Relaxed structures from a DFT study of gaseous TaEtCl3; name: trichloro(ethyl)tantalum

They can include metastable forms and fragments. An ion may have rearranged or come apart. Learned potentials proposed many of the starting structures.

The neutral form of TaEtCl3 (2 C, 3 Cl, 5 H and 1 Ta atoms, doublet), relaxed in ωB97X-D3(BJ):
11
pbc="F F F"
Ta -0.407 0.436 1.489
C 0.463 0.089 -1.453
C -0.021 -0.722 -0.244
H -0.279 0.834 -1.754
H 0.651 -0.554 -2.317
H 1.393 0.617 -1.229
H -0.947 -1.266 -0.475
H 0.716 -1.484 0.043
Cl -2.19 1.645 0.724
Cl -1.1 -0.757 3.319
Cl 1.722 1.163 1.897

The cation of TaEtCl3 (2 C, 3 Cl, 5 H and 1 Ta atoms, charge +1, singlet), relaxed in ωB97X-D3(BJ):
11
pbc="F F F"
Ta -0.46 0.159 1.249
C 0.452 0.379 -1.171
C 0.113 -0.916 -0.407
H 0.283 1.323 -0.593
H -0.176 0.503 -2.051
H 1.508 0.426 -1.431
H -0.699 -1.495 -0.853
H 0.973 -1.565 -0.228
Cl -2.256 1.359 0.714
Cl -1.066 -1.382 2.713
Cl 1.328 1.209 2.058

The anion of TaEtCl3 (2 C, 3 Cl, 5 H and 1 Ta atoms, charge -1, triplet), relaxed in ωB97X-D3(BJ):
11
pbc="F F F"
Ta -0.413 0.483 1.501
C 0.468 -0.003 -1.462
C -0.039 -0.78 -0.238
H -0.253 0.764 -1.765
H 0.652 -0.643 -2.338
H 1.406 0.514 -1.234
H -0.965 -1.319 -0.496
H 0.69 -1.559 0.036
Cl -2.103 2.06 0.88
Cl -1.076 -1.144 3.129
Cl 1.633 1.627 1.986
